Relaxed crystal structures

Ca2LuBiO6 (R-3), relaxed in r2SCAN+rVV10:
{"group": "R-3", "cell": {"a": 5.789, "c": 14.267}, "sites": [["Ca", "6c", 0, 0, 0.2735], ["Lu", "3a", 0, 0, 0], ["Bi", "3b", 0, 0, 0.5], ["O", "18f", 0.0213, 0.4053, 0.2544]]}

CaB2O4 (C2), relaxed in r2SCAN+rVV10:
{"group": "C2", "cell": {"a": 6.067, "b": 4.245, "c": 6.07, "beta": 105.67}, "sites": [["Ca", "2a", 0, 0, 0], ["B", "4c", 0.2324, 0.5757, 0.3846], ["O", "4c", 0.2008, 0.472, 0.1726], ["O", "4c", 0.2252, 0.9022, 0.4143]]}

CaBeB2O5 (C2), relaxed in r2SCAN+rVV10:
{"group": "C2", "cell": {"a": 5.659, "b": 8.347, "c": 3.745, "beta": 102.17}, "sites": [["Ca", "2b", 0, 0.616, 0.5], ["Be", "2a", 0, 0.0373, 0], ["B", "4c", 0.1831, 0.3209, 0.8677], ["O", "4c", 0.2042, 0.1595, 0.8878], ["O", "4c", 0.328, 0.4145, 0.7117], ["O", "2a", 0, 0.3993, 0]]}

CaNbVO6 (Cm), relaxed in r2SCAN+rVV10:
{"group": "Cm", "cell": {"a": 9.582, "b": 3.699, "c": 7.133, "beta": 114.33}, "sites": [["Ca", "2a", 0, 0, 0], ["V", "2a", 0.1857, 0, 0.6397], ["Nb", "2a", 0.8222, 0, 0.374], ["O", "2a", 0.0306, 0, 0.6931], ["O", "2a", 0.3312, 0, 0.8704], ["O", "2a", 0.3076, 0, 0.4531], ["O", "2a", 0.9905, 0, 0.3157], ["O", "2a", 0.6647, 0, 0.1204], ["O", "2a", 0.7005, 0, 0.5812]]}

CaNbVO6 (P1), relaxed in r2SCAN+rVV10:
{"group": "P1", "cell": {"a": 5.139, "b": 3.713, "c": 7.124, "alpha": 89.99, "beta": 112.75, "gamma": 68.78}, "sites": [["Ca", "1a", 0, 0, 0], ["V", "1a", 0.3705, 0.839, 0.6389], ["Nb", "1a", 0.6455, 0.1762, 0.3754], ["O", "1a", 0.0607, 0.9766, 0.6934], ["O", "1a", 0.6636, 0.668, 0.8697], ["O", "1a", 0.6134, 0.6927, 0.4524], ["O", "1a", 0.982, 0.0069, 0.3167], ["O", "1a", 0.3298, 0.3351, 0.1211], ["O", "1a", 0.4003, 0.2988, 0.582]]}

CaNb2O6 (C2/m), relaxed in r2SCAN+rVV10:
{"group": "C2/m", "cell": {"a": 9.947, "b": 3.807, "c": 7.185, "beta": 115.81}, "sites": [["Ca", "2a", 0, 0, 0], ["Nb", "4i", 0.18, 0, 0.6315], ["O", "4i", 0.0168, 0, 0.6886], ["O", "4i", 0.3376, 0, 0.8835], ["O", "4i", 0.2994, 0, 0.4317]]}

CaNbVO6 (P1), relaxed in PBEsol:
{"group": "P1", "cell": {"a": 5.149, "b": 3.721, "c": 7.136, "alpha": 90.01, "beta": 113.12, "gamma": 68.79}, "sites": [["Ca", "1a", 0, 0, 0], ["V", "1a", 0.3677, 0.8461, 0.6353], ["Nb", "1a", 0.6451, 0.1765, 0.3771], ["O", "1a", 0.0602, 0.9797, 0.6926], ["O", "1a", 0.6654, 0.6666, 0.8659], ["O", "1a", 0.6106, 0.6945, 0.4512], ["O", "1a", 0.9788, 0.0078, 0.316], ["O", "1a", 0.3256, 0.3376, 0.1228], ["O", "1a", 0.3979, 0.3007, 0.5799]]}
